Relaxed surfaces of Ge4Sb2Te7 (R-3m)

Miller indices refer to the conventional cell with roughly a = 4.3 Å, c = 73.3 Å. A slab's termination, or an adsorbate's site, needn't be the most stable one. Unless it was free, the lattice is the bulk crystal's, which may come from another functional.

A (0001) slab (Ge4Sb2Te7), relaxed in r2SCAN+D4 with the first 7 atoms held:
13
Lattice="4.2333 0 0 -2.1166 3.6661 0 0 0 35.3559" pbc="T T F"
Ge 0 0 12.549
Te 0 2.444 14.272
Ge 2.117 1.222 15.971
Te 0 0 17.678
Ge 0 2.444 19.385
Te 2.117 1.222 21.084
Ge 0 0 22.807
Te 0 0 7.147
Sb 0 2.444 8.845
Te 2.117 1.222 10.896
Te 0 2.444 24.46
Sb 2.117 1.222 26.511
Te 0 0 28.209
